Relaxed structures from a DFT study of a vacancy of Hf in free-standing monolayer 1T-HfS2

They can include metastable forms and reference structures, such as a clean host or a free molecule. Learned potentials proposed many of the starting structures, and made any amorphous part.

A slab (Hf35S72, charge +2), relaxed in r2SCAN+rVV10:
107
Lattice="21.7999 0 0 -10.8999 18.8793 0 0 0 19" pbc="T T F"
S 1.97 1.013 7.702
S 3.717 4.242 7.847
S -0.121 4.307 7.819
S 5.533 1.018 7.985
S 18.021 4.255 7.993
S -1.874 7.413 7.979
S 1.847 7.403 7.951
S 0.016 10.544 8.029
S 9.11 1.023 8.144
S 7.298 4.179 8.067
S 9.099 7.334 8.149
S 5.483 7.354 8.054
S 16.283 7.377 8.072
S -3.669 10.525 8.07
S 3.685 10.53 8.084
S -5.498 13.623 8.144
S -1.809 13.665 8.096
S 1.87 13.678 8.124
S -3.643 16.771 8.116
S 12.791 1.028 8.193
S 16.498 1.007 8.222
S 10.911 4.173 8.154
S 14.519 4.177 8.156
S 12.693 7.336 8.163
S 7.311 10.491 8.171
S 10.895 10.492 8.246
S 14.485 10.486 8.15
S 5.544 13.673 8.215
S -7.465 16.594 8.207
S 0.045 16.793 8.151
S 3.737 16.808 8.209
S 12.657 13.649 8.33
S 9.143 13.686 8.38
S 7.535 16.771 8.423
S 20.416 1.102 8.573
Hf 1.807 3.074 8.972
Hf 3.587 0.058 9.196
Hf 0.031 6.344 9.321
Hf 5.421 3.137 9.41
Hf -1.938 3.445 9.368
Hf 3.597 6.256 9.41
Hf -3.672 6.414 9.449
Hf -1.797 9.48 9.44
Hf 7.244 6.259 9.522
Hf 5.428 9.383 9.54
Hf -5.447 9.454 9.535
Hf 1.824 9.459 9.452
Hf -3.617 12.602 9.522
Hf 0.016 12.602 9.512
Hf -5.422 15.756 9.537
Hf 10.898 0.004 9.598
Hf 9.07 3.123 9.562
Hf 12.712 3.143 9.609
Hf 16.337 3.196 9.614
Hf 10.88 6.252 9.601
Hf 14.509 6.292 9.576
Hf 9.08 9.369 9.645
Hf 12.709 9.385 9.644
Hf 14.57 12.501 9.605
Hf 3.647 12.584 9.562
Hf -1.797 15.738 9.556
Hf 1.837 15.737 9.596
Hf 5.464 15.745 9.641
Hf -3.66 18.874 9.58
Hf 14.552 0.018 9.667
Hf 18.2 0.086 9.725
Hf 7.251 12.465 9.654
Hf 10.913 12.472 9.793
Hf -8.947 15.516 9.946
S 11.036 17.689 9.853
Hf 8.98 15.493 10.046
S -0.239 1.81 10.222
S 3.44 2.095 10.677
S 1.755 5.097 10.672
S 0.008 8.381 10.844
S 7.176 2.111 10.944
S 5.369 5.191 10.879
S -1.782 5.351 10.867
S 3.591 8.335 10.898
S -3.6 8.42 10.93
S -1.797 11.537 10.933
S 1.82 11.522 10.945
S -5.567 17.88 10.886
S 10.884 2.093 11.027
S 18.233 2.24 11.004
S 9.04 5.216 10.999
S 12.724 5.237 11.035
S 16.396 5.303 10.973
S 7.216 8.327 11.004
S 14.576 8.376 11.017
S -5.404 11.523 11.01
S 5.42 11.487 11.031
S -3.636 14.692 10.978
S 0.015 14.678 10.991
S 3.669 14.684 11.038
S -1.824 17.826 11.003
S 1.859 17.829 11.048
S 14.566 2.121 11.054
S 10.896 8.336 11.069
S 9.044 11.442 11.136
S 12.786 11.458 11.119
S -9.076 17.818 11.065
S 5.569 17.866 11.121
S -7.133 14.602 11.183
S 9.414 17.74 11.199
S 10.953 14.539 11.298
S 7.176 14.581 11.271

A slab (Hf35S72, charge +2), relaxed in r2SCAN+rVV10:
107
Lattice="21.7999 0 0 -10.8999 18.8793 0 0 0 19" pbc="T T F"
S 19.769 1.171 7.327
S 16.196 1.098 7.703
S 18.047 4.301 7.704
S 0.207 4.173 7.862
S 14.46 4.236 7.947
S -1.832 7.377 7.876
S -0.014 10.504 7.941
S 1.794 13.637 7.941
S 7.387 16.611 7.861
S 3.593 16.775 7.876
S 12.655 1.065 7.994
S 1.893 7.336 7.954
S 16.303 7.384 7.994
S -3.683 10.533 8.024
S 3.673 10.463 7.974
S 5.491 13.569 7.953
S -1.877 13.668 8.048
S -0.065 16.799 8.024
S 3.716 4.163 8.105
S 10.849 4.209 8.108
S 5.503 7.32 8.073
S 12.678 7.377 8.108
S 7.31 10.45 8.072
S 9.151 13.576 8.103
S 9.004 1.055 8.153
S 7.225 4.164 8.203
S 9.079 7.342 8.16
S 10.905 10.537 8.203
S 14.487 10.551 8.153
S -5.522 13.726 8.212
S -3.75 16.796 8.212
S 5.257 0.966 8.433
S 12.691 13.841 8.431
S -7.452 16.887 8.56
Hf 18.181 0.094 8.778
S 1.29 0.799 8.801
Hf 19.908 3.085 8.781
S 10.852 17.361 8.797
Hf 16.332 3.155 9.225
Hf 14.545 0.001 9.338
Hf -0.052 6.325 9.258
Hf 18.17 6.279 9.338
Hf 5.395 15.759 9.257
Hf -1.834 9.455 9.378
Hf 1.794 9.458 9.355
Hf -0.019 12.595 9.397
Hf 3.604 12.594 9.355
Hf 1.793 15.737 9.378
Hf 10.898 0 9.489
Hf 12.718 3.137 9.453
Hf 1.941 3.383 9.503
Hf 14.54 6.294 9.453
Hf 3.687 6.388 9.483
Hf 5.448 9.439 9.483
Hf 16.348 9.439 9.489
Hf 7.21 12.49 9.481
Hf -3.645 12.584 9.523
Hf 8.941 15.503 9.5
Hf -1.822 15.742 9.523
Hf 7.251 -0.001 9.643
Hf 9.101 3.141 9.596
Hf 7.292 6.283 9.614
Hf 10.914 6.283 9.575
Hf 9.102 9.42 9.614
Hf 12.729 9.424 9.596
Hf -7.275 12.598 9.642
Hf 5.496 3.12 9.716
Hf 10.945 12.557 9.715
Hf -5.434 15.722 9.759
S 0.058 1.552 10.213
Hf -9.008 15.791 10.214
S 9.583 18.049 10.208
Hf -7.282 18.782 10.217
S 18.343 1.993 10.431
S -1.793 5.044 10.553
S 5.633 17.907 10.552
S 14.643 2.082 10.768
S 16.417 5.154 10.769
S -3.59 8.329 10.824
S -0.008 8.344 10.77
S 1.818 11.535 10.81
S 3.67 14.711 10.769
S 1.89 17.821 10.824
S 12.771 5.211 10.928
S 1.746 5.316 10.88
S 3.587 8.429 10.894
S -1.781 11.501 10.867
S 5.393 11.557 10.894
S 0.048 14.668 10.867
S 7.168 14.706 10.878
S 10.96 2.08 10.952
S 9.1 5.243 11.031
S 5.404 5.312 11.017
S 14.577 8.345 10.952
S 7.221 8.415 10.993
S 10.907 8.374 11.031
S -5.407 11.493 10.983
S 9 11.541 11.016
S -3.562 14.641 11.032
S -1.758 17.812 10.984
S 7.302 2.106 11.1
S 3.51 2.267 11.123
S 12.725 11.501 11.099
S 10.689 14.704 11.12
S -7.145 14.572 11.281
S -5.294 17.778 11.282
S -8.863 17.701 11.673

A slab (Hf35S72, charge +2, net moment 2 μB), relaxed in r2SCAN+rVV10:
107
Lattice="21.7999 0 0 -10.8999 18.8793 0 0 0 19" pbc="T T F"
S 19.807 1.153 7.434
S 16.248 1.078 7.769
S 18.093 4.274 7.77
S 0.192 4.237 7.872
S -1.822 7.385 7.923
S 7.329 16.599 7.873
S 3.596 16.768 7.923
S 12.678 1.054 8.005
S 14.502 4.217 7.967
S 1.888 7.36 7.986
S 16.329 7.377 8.006
S -3.671 10.538 8.044
S -0.012 10.513 7.983
S 3.661 10.475 8.008
S 1.792 13.637 7.983
S 5.472 13.568 7.987
S -0.059 16.794 8.043
S 9.02 1.051 8.135
S 3.732 4.19 8.083
S 10.875 4.201 8.087
S 5.497 7.334 8.069
S 9.091 7.341 8.127
S 12.702 7.366 8.088
S 7.299 10.456 8.07
S 14.502 10.546 8.136
S 9.14 13.556 8.085
S -1.872 13.67 8.067
S 7.249 4.176 8.168
S 10.911 10.518 8.169
S -5.52 13.721 8.192
S -3.741 16.803 8.192
S 5.278 0.99 8.366
S 12.684 13.817 8.367
S -7.453 16.892 8.482
S 1.373 0.957 8.744
S 10.761 17.216 8.745
Hf 18.224 0.045 8.892
Hf 19.975 3.078 8.893
Hf 16.375 3.135 9.281
Hf -0.031 6.324 9.315
Hf 5.411 15.749 9.316
Hf -3.608 6.274 9.37
Hf -1.831 9.46 9.417
Hf 1.796 9.463 9.405
Hf -0.024 12.603 9.441
Hf 3.605 12.596 9.406
Hf 1.795 15.739 9.417
Hf 3.664 18.871 9.37
Hf 10.902 0.002 9.492
Hf 12.74 3.133 9.451
Hf 1.946 3.372 9.497
Hf 10.928 6.28 9.545
Hf 14.559 6.284 9.451
Hf 3.685 6.381 9.494
Hf -5.448 9.441 9.493
Hf 5.452 9.441 9.493
Hf 7.218 12.501 9.495
Hf -3.656 12.599 9.536
Hf 8.955 15.512 9.498
Hf -1.837 15.75 9.536
Hf 7.239 0.011 9.62
Hf 9.109 3.144 9.569
Hf 7.298 6.286 9.581
Hf 9.107 9.42 9.582
Hf 12.734 9.423 9.57
Hf 14.512 12.609 9.621
Hf 5.492 3.134 9.674
Hf 10.934 12.56 9.675
Hf -5.471 15.748 9.711
Hf -9.071 15.803 10.106
Hf -7.319 18.838 10.105
S 0.145 1.668 10.26
S 9.531 17.923 10.261
S 18.355 1.992 10.515
S -1.78 5.069 10.627
S 5.622 17.891 10.627
S 14.642 2.08 10.798
S 16.422 5.163 10.798
S -0.007 8.367 10.82
S 3.653 14.706 10.82
S 10.962 2.089 10.942
S 12.775 5.213 10.919
S 1.765 5.33 10.907
S -3.598 8.338 10.852
S 14.575 8.345 10.943
S 3.604 8.428 10.918
S -1.797 11.518 10.899
S 1.812 11.542 10.859
S 5.406 11.548 10.918
S 0.029 14.681 10.898
S 7.169 14.69 10.908
S 1.882 17.831 10.851
S 9.112 5.246 11.003
S 5.432 5.315 11.002
S 7.242 8.407 10.978
S 10.915 8.369 11.003
S -5.424 11.505 10.982
S 9.015 11.521 11.003
S -3.596 14.665 11.021
S -1.774 17.829 10.981
S 7.309 2.115 11.065
S 3.576 2.285 11.121
S 12.725 11.496 11.066
S 10.711 14.644 11.122
S -7.187 14.607 11.224
S -5.341 17.804 11.224
S -8.899 17.727 11.566

A slab (Hf35S72), relaxed in r2SCAN+rVV10:
107
Lattice="21.7999 0 0 -10.8999 18.8793 0 0 0 19" pbc="T T F"
S 1.904 1.085 7.945
S 19.898 1.084 7.946
S 5.51 1.054 8.022
S 16.292 1.053 8.024
S 0.001 4.22 7.966
S 3.661 4.215 7.992
S 18.14 4.214 7.993
S -1.815 7.364 7.991
S 1.816 7.365 7.99
S 5.477 7.361 8.015
S 16.324 7.361 8.016
S -3.645 10.509 8.018
S 0 10.516 8.009
S 3.645 10.509 8.018
S 7.294 10.498 8.04
S 14.507 10.498 8.04
S -1.82 13.67 8.046
S 1.821 13.67 8.047
S 9.081 1.041 8.111
S 12.722 1.041 8.112
S 7.292 4.194 8.051
S 10.901 4.187 8.082
S 14.511 4.193 8.052
S 9.098 7.348 8.06
S 12.704 7.347 8.06
S 10.9 10.513 8.092
S -5.476 13.655 8.061
S 5.476 13.655 8.063
S -7.399 16.698 8.123
S 7.398 16.697 8.125
S -3.64 16.81 8.076
S 0.001 16.804 8.088
S 3.641 16.81 8.078
S 9.121 13.705 8.156
S 12.679 13.706 8.156
Hf 3.58 0.103 9.3
Hf 18.223 0.102 9.301
Hf -1.736 3.06 9.431
Hf 1.738 3.061 9.43
Hf 5.41 3.175 9.449
Hf -3.594 6.255 9.418
Hf 0.001 6.262 9.44
Hf 3.595 6.255 9.417
Hf -1.81 9.429 9.44
Hf 1.81 9.429 9.439
Hf 10.901 0.022 9.549
Hf 9.072 3.147 9.522
Hf 12.73 3.146 9.523
Hf 16.392 3.174 9.45
Hf 7.254 6.287 9.474
Hf 10.901 6.272 9.506
Hf 14.548 6.287 9.475
Hf -5.419 9.404 9.461
Hf 5.419 9.403 9.46
Hf 9.084 9.411 9.511
Hf 12.717 9.411 9.511
Hf 7.233 12.514 9.472
Hf 14.566 12.516 9.471
Hf -3.627 12.591 9.459
Hf 0 12.581 9.465
Hf 3.627 12.59 9.46
Hf -1.808 15.746 9.515
Hf 1.808 15.746 9.517
Hf -5.412 15.785 9.481
Hf 5.411 15.784 9.484
Hf 7.241 0.029 9.577
Hf 14.561 0.029 9.58
Hf 10.9 12.544 9.582
S 10.905 17.994 9.639
Hf -8.941 15.603 9.759
Hf 8.938 15.599 9.761
S 3.624 2.076 10.87
S 7.237 2.13 10.95
S 18.179 2.075 10.871
S 0.002 2.224 10.882
S -1.824 5.269 10.861
S 1.825 5.269 10.86
S 5.429 5.255 10.893
S 9.072 5.261 10.939
S 12.73 5.261 10.94
S 16.372 5.255 10.895
S -3.627 8.401 10.881
S 0 8.403 10.871
S 3.627 8.4 10.88
S 7.248 8.392 10.917
S 10.901 8.39 10.947
S 14.552 8.393 10.918
S -5.445 11.542 10.912
S -1.819 11.542 10.891
S 1.819 11.541 10.891
S 5.445 11.54 10.913
S -3.653 14.686 10.923
S 0 14.676 10.935
S 3.652 14.684 10.925
S -5.53 17.85 10.904
S 5.532 17.849 10.907
S 9.24 17.849 10.927
S -9.233 17.852 10.93
S 10.9 2.115 10.972
S 14.565 2.13 10.952
S 9.054 11.518 10.96
S 12.746 11.519 10.959
S 10.9 14.659 11.039
S -1.824 17.825 10.969
S 1.825 17.825 10.971
S -7.197 14.645 11.052
S 7.196 14.642 11.055

A slab (Hf35S72), relaxed in r2SCAN+rVV10:
107
Lattice="21.7999 0 0 -10.8999 18.8793 0 0 0 19" pbc="T T F"
S 19.831 1.13 7.439
S 16.257 1.045 7.785
S 18.118 4.27 7.785
S 0.195 4.28 7.853
S 7.285 16.562 7.854
S 12.681 1.035 8.017
S 14.517 4.199 7.968
S -1.819 7.389 7.951
S 1.881 7.372 8.006
S 16.339 7.371 8.017
S -0.021 10.515 8.015
S 3.647 10.475 8.031
S 1.778 13.631 8.016
S 5.451 13.555 8.007
S 3.586 16.751 7.952
S 9.018 1.039 8.137
S 3.748 4.207 8.076
S 10.886 4.187 8.082
S 5.492 7.336 8.074
S 9.094 7.33 8.117
S 12.712 7.35 8.082
S 7.288 10.446 8.074
S -3.674 10.538 8.066
S 14.504 10.541 8.137
S 9.127 13.52 8.076
S -1.882 13.667 8.096
S -0.069 16.782 8.066
S 7.261 4.174 8.157
S 10.911 10.496 8.158
S -5.528 13.724 8.207
S -3.755 16.795 8.207
S 5.267 0.991 8.356
S 12.671 13.813 8.357
S -7.476 16.895 8.495
S 1.424 1.033 8.727
S 10.715 17.117 8.727
Hf 18.271 0.004 8.893
Hf 20.028 3.046 8.892
Hf 16.408 3.108 9.277
Hf -0.022 6.307 9.35
Hf 12.75 3.119 9.449
Hf -3.596 6.255 9.384
Hf 14.569 6.27 9.449
Hf -1.836 9.451 9.449
Hf 1.79 9.458 9.437
Hf 3.599 12.591 9.438
Hf 1.792 15.735 9.449
Hf 5.422 15.737 9.35
Hf 3.68 18.857 9.385
Hf 1.941 3.366 9.505
Hf 10.931 6.27 9.532
Hf 3.677 6.371 9.503
Hf 5.447 9.436 9.503
Hf 16.347 9.435 9.504
Hf 7.216 12.501 9.504
Hf -0.037 12.602 9.476
Hf 8.951 15.506 9.504
Hf -0.003 18.876 9.504
Hf 7.213 0.015 9.621
Hf 9.102 3.137 9.558
Hf 7.295 6.28 9.568
Hf 9.104 9.413 9.569
Hf 12.729 9.42 9.559
Hf -3.675 12.601 9.56
Hf 14.489 12.616 9.622
Hf -1.856 15.753 9.56
Hf 5.471 3.135 9.654
Hf 10.916 12.565 9.656
Hf -5.514 15.764 9.728
Hf -9.134 15.825 10.11
Hf -7.379 18.869 10.107
S 0.175 1.757 10.281
S 9.464 17.84 10.28
S 18.371 1.975 10.506
S -1.777 5.056 10.646
S 5.627 17.882 10.648
S 14.65 2.076 10.8
S 16.422 5.145 10.8
S -0.017 8.375 10.848
S 3.633 14.698 10.849
S 10.962 2.089 10.942
S 12.775 5.205 10.913
S 1.766 5.354 10.931
S -3.61 8.329 10.87
S 14.567 8.332 10.942
S 3.606 8.426 10.932
S -1.818 11.521 10.926
S 1.8 11.541 10.89
S 5.401 11.535 10.933
S 0.008 14.684 10.926
S 7.143 14.665 10.931
S 1.876 17.833 10.87
S 9.115 5.241 10.992
S 5.442 5.316 10.999
S 7.246 8.397 10.975
S 10.913 8.356 10.992
S -5.446 11.5 10.991
S 9.012 11.499 11
S -3.625 14.673 11.039
S -1.788 17.837 10.991
S 7.307 2.121 11.054
S 12.712 11.482 11.056
S 3.609 2.308 11.151
S -7.225 14.603 11.22
S 10.7 14.591 11.152
S -5.366 17.827 11.218
S -8.939 17.742 11.561

A slab (Hf35S72, charge +1, net moment 1 μB), relaxed in r2SCAN+rVV10:
107
Lattice="21.7999 0 0 -10.8999 18.8793 0 0 0 19" pbc="T T F"
S 19.811 1.15 7.386
S 16.234 1.075 7.75
S 18.088 4.288 7.749
S 0.206 4.24 7.855
S -1.823 7.39 7.917
S 7.334 16.585 7.857
S 3.592 16.768 7.918
S 12.673 1.055 8.008
S 14.495 4.221 7.962
S 1.891 7.361 7.984
S 16.325 7.382 8.009
S -3.676 10.542 8.049
S -0.014 10.515 7.981
S 3.663 10.475 8.009
S 1.789 13.639 7.982
S 5.473 13.565 7.986
S -0.064 16.796 8.048
S 9.013 1.053 8.148
S 3.738 4.188 8.095
S 10.871 4.204 8.099
S 5.501 7.334 8.08
S 9.09 7.342 8.147
S 12.698 7.368 8.1
S 7.303 10.453 8.081
S 9.145 13.552 8.096
S -1.878 13.673 8.074
S 7.246 4.175 8.186
S 10.91 10.52 8.189
S 14.497 10.551 8.151
S -5.526 13.731 8.213
S -3.753 16.802 8.211
S 5.263 0.985 8.399
S 12.681 13.83 8.401
S -7.467 16.898 8.53
Hf 18.234 0.05 8.838
S 1.385 0.955 8.756
Hf 19.977 3.069 8.837
S 10.768 17.207 8.755
Hf 16.376 3.134 9.257
Hf -0.035 6.321 9.307
Hf 5.413 15.753 9.308
Hf -3.609 6.272 9.364
Hf -1.834 9.459 9.416
Hf 1.793 9.464 9.401
Hf -0.027 12.604 9.44
Hf 3.603 12.598 9.403
Hf 1.795 15.741 9.417
Hf 3.667 18.872 9.365
Hf 10.9 0.003 9.498
Hf 12.738 3.132 9.454
Hf 1.944 3.371 9.501
Hf 14.559 6.285 9.454
Hf 3.683 6.383 9.498
Hf -5.45 9.442 9.501
Hf 5.45 9.443 9.5
Hf 7.217 12.502 9.499
Hf -3.659 12.6 9.545
Hf 8.958 15.513 9.502
Hf -1.838 15.753 9.543
Hf 7.234 0.012 9.635
Hf 9.105 3.144 9.581
Hf 7.296 6.287 9.598
Hf 10.926 6.281 9.559
Hf 9.106 9.421 9.601
Hf 12.734 9.426 9.584
Hf 14.51 12.613 9.64
Hf 5.488 3.132 9.692
Hf 10.935 12.564 9.695
Hf -5.476 15.752 9.745
S 0.131 1.677 10.24
Hf -9.075 15.817 10.164
S 9.517 17.931 10.241
Hf -7.333 18.836 10.163
S 18.365 1.987 10.471
S -1.781 5.054 10.602
S 5.635 17.9 10.603
S 14.651 2.083 10.788
S 16.425 5.155 10.788
S -0.01 8.365 10.812
S 3.653 14.71 10.814
S 10.965 2.089 10.949
S 12.778 5.212 10.924
S 1.757 5.335 10.904
S -3.597 8.334 10.85
S 3.598 8.431 10.919
S -1.798 11.518 10.899
S 1.809 11.544 10.854
S 5.4 11.552 10.92
S 0.028 14.682 10.899
S 7.162 14.696 10.905
S 1.885 17.833 10.85
S 9.111 5.246 11.017
S 5.425 5.32 11.014
S 14.576 8.343 10.952
S 7.236 8.411 10.992
S 10.915 8.369 11.019
S -5.423 11.502 10.992
S 9.007 11.525 11.016
S -3.594 14.665 11.037
S -1.772 17.83 10.989
S 7.309 2.117 11.081
S 3.566 2.3 11.146
S 12.723 11.495 11.085
S 10.694 14.644 11.148
S -7.188 14.597 11.253
S -5.333 17.811 11.251
S -8.914 17.735 11.614

A slab (Hf35S72, charge +1, net moment 1 μB), relaxed in r2SCAN+rVV10:
107
Lattice="21.7999 0 0 -10.8999 18.8793 0 0 0 19" pbc="T T F"
S 19.827 1.139 7.495
S 16.272 1.058 7.815
S 18.121 4.262 7.813
S 0.178 4.283 7.871
S 7.282 16.587 7.873
S 12.691 1.044 8.018
S 14.525 4.202 7.983
S -1.82 7.388 7.956
S 1.876 7.377 8.004
S 16.343 7.37 8.018
S -0.018 10.519 8.007
S 3.647 10.483 8.025
S 1.783 13.639 8.008
S 5.452 13.569 8.006
S 3.594 16.764 7.958
S 9.027 1.049 8.12
S 3.743 4.216 8.061
S 7.264 4.183 8.139
S 10.892 4.194 8.076
S 5.491 7.344 8.062
S 9.097 7.337 8.104
S 12.716 7.354 8.076
S -3.67 10.539 8.053
S 7.287 10.456 8.063
S 10.911 10.501 8.141
S 14.507 10.541 8.121
S 9.122 13.533 8.064
S -1.876 13.672 8.075
S -0.06 16.792 8.054
S -5.524 13.721 8.175
S -3.743 16.806 8.174
S 5.28 1.004 8.318
S 12.672 13.808 8.32
S -7.466 16.897 8.438
S 1.418 1.044 8.702
S 10.704 17.139 8.713
Hf 18.261 0.006 8.957
Hf 20.026 3.064 8.954
Hf 16.407 3.116 9.314
Hf -3.596 6.265 9.396
Hf -0.02 6.318 9.358
Hf -1.834 9.46 9.442
Hf 1.793 9.465 9.433
Hf 3.601 12.597 9.435
Hf 1.792 15.741 9.443
Hf 5.421 15.741 9.361
Hf 3.678 18.865 9.398
Hf 10.899 0.003 9.496
Hf 9.105 3.144 9.547
Hf 12.751 3.128 9.454
Hf 1.945 3.373 9.497
Hf 10.931 6.277 9.524
Hf 14.569 6.276 9.453
Hf 3.678 6.377 9.494
Hf -5.451 9.443 9.495
Hf 5.448 9.443 9.494
Hf 12.731 9.425 9.548
Hf 7.218 12.508 9.496
Hf -3.671 12.609 9.537
Hf -0.034 12.608 9.464
Hf 8.952 15.512 9.5
Hf -1.854 15.757 9.537
Hf 7.219 0.021 9.595
Hf 5.477 3.145 9.632
Hf 7.296 6.288 9.554
Hf 9.104 9.42 9.555
Hf 10.917 12.567 9.635
Hf 14.493 12.62 9.597
Hf -5.51 15.77 9.679
Hf 3.537 0 10.041
Hf -9.129 15.82 10.044
S 0.193 1.748 10.288
S 9.478 17.841 10.299
S 18.361 1.989 10.559
S -1.775 5.08 10.675
S 5.615 17.88 10.678
S 14.639 2.08 10.819
S 16.421 5.165 10.818
S -0.014 8.386 10.85
S 10.956 2.094 10.937
S 12.772 5.214 10.915
S 1.776 5.355 10.93
S -3.609 8.346 10.87
S 14.567 8.347 10.937
S 3.61 8.431 10.925
S -1.818 11.532 10.914
S 1.8 11.549 10.885
S 5.406 11.54 10.927
S 0.006 14.691 10.914
S 3.632 14.701 10.851
S 7.153 14.667 10.933
S 1.869 17.836 10.871
S 7.304 2.122 11.035
S 9.114 5.247 10.981
S 5.446 5.318 10.985
S 7.25 8.402 10.963
S 10.914 8.366 10.982
S -5.445 11.515 10.974
S 9.02 11.507 10.987
S 12.717 11.496 11.036
S -3.627 14.682 11.009
S -1.793 17.84 10.973
S 3.617 2.299 11.123
S 10.72 14.6 11.126
S -7.222 14.622 11.182
S -5.372 17.827 11.18
S -8.926 17.744 11.505

A slab (Hf35S72, charge +1, net moment 1 μB), relaxed in r2SCAN+rVV10:
107
Lattice="21.7999 0 0 -10.8999 18.8793 0 0 0 19" pbc="T T F"
S 0.001 4.246 7.851
S 1.833 1.028 7.995
S 5.486 1.039 8.048
S 16.308 1.04 8.046
S 19.959 1.027 7.985
S 3.713 4.243 7.96
S 18.085 4.242 7.959
S -1.846 7.378 7.988
S 1.845 7.379 7.988
S -0.001 10.519 8.04
S 9.074 1.038 8.141
S 12.722 1.038 8.142
S 7.299 4.199 8.086
S 10.899 4.194 8.127
S 14.499 4.199 8.086
S 5.486 7.368 8.066
S 9.1 7.355 8.131
S 12.698 7.354 8.131
S 16.313 7.367 8.067
S -3.662 10.51 8.073
S 3.66 10.511 8.073
S 7.3 10.495 8.127
S 14.499 10.494 8.127
S -5.492 13.644 8.135
S 5.49 13.644 8.135
S -1.829 13.661 8.096
S 1.827 13.661 8.096
S -3.655 16.796 8.121
S -0.001 16.794 8.127
S 3.653 16.796 8.122
S 10.899 10.513 8.193
S -7.425 16.685 8.202
S 7.422 16.683 8.201
S 9.126 13.694 8.262
S 12.673 13.693 8.262
Hf 1.813 3.114 9.24
Hf 19.987 3.11 9.233
Hf 3.601 0.095 9.357
Hf 18.196 0.094 9.352
Hf -3.608 6.274 9.447
Hf 0 6.284 9.362
Hf 3.608 6.276 9.445
Hf 5.438 3.172 9.477
Hf 16.361 3.171 9.476
Hf 7.261 6.289 9.529
Hf 14.537 6.288 9.53
Hf -5.427 9.406 9.53
Hf -1.81 9.438 9.465
Hf 1.809 9.439 9.465
Hf 5.426 9.407 9.529
Hf -3.63 12.587 9.523
Hf -0.001 12.583 9.508
Hf 3.628 12.588 9.523
Hf -5.418 15.77 9.539
Hf 5.417 15.771 9.539
Hf 7.25 0.018 9.6
Hf 10.899 0.015 9.576
Hf 14.548 0.017 9.6
Hf 9.078 3.146 9.559
Hf 12.72 3.145 9.559
Hf 10.899 6.271 9.574
Hf 9.084 9.406 9.604
Hf 12.714 9.406 9.605
Hf 7.236 12.508 9.568
Hf 14.563 12.507 9.567
Hf -1.81 15.738 9.556
Hf 1.808 15.738 9.556
Hf 10.899 12.531 9.697
S 10.897 17.938 9.726
Hf -8.942 15.584 9.862
Hf 8.942 15.585 9.862
S 3.576 2.12 10.839
S 18.223 2.119 10.835
S -0.001 2.27 10.777
S -1.781 5.207 10.805
S 1.782 5.212 10.806
S 5.41 5.242 10.922
S 16.389 5.241 10.923
S -3.607 8.374 10.92
S -0.001 8.36 10.864
S 3.606 8.375 10.919
S -1.813 11.525 10.935
S 1.811 11.526 10.935
S -5.545 17.867 10.944
S 5.543 17.868 10.943
S 7.224 2.123 10.975
S 10.899 2.105 11.004
S 14.574 2.123 10.975
S 9.065 5.244 10.992
S 12.733 5.243 10.993
S 7.237 8.374 10.99
S 10.899 8.37 11.032
S 14.562 8.373 10.991
S -5.431 11.528 10.989
S 5.43 11.529 10.989
S -3.65 14.688 10.978
S -0.001 14.675 10.977
S 3.648 14.688 10.978
S -1.832 17.827 11.002
S 1.829 17.827 11.002
S -9.239 17.852 11.015
S 9.235 17.854 11.014
S 9.045 11.504 11.062
S 12.753 11.504 11.062
S -7.182 14.64 11.14
S 7.181 14.641 11.14
S 10.899 14.651 11.149
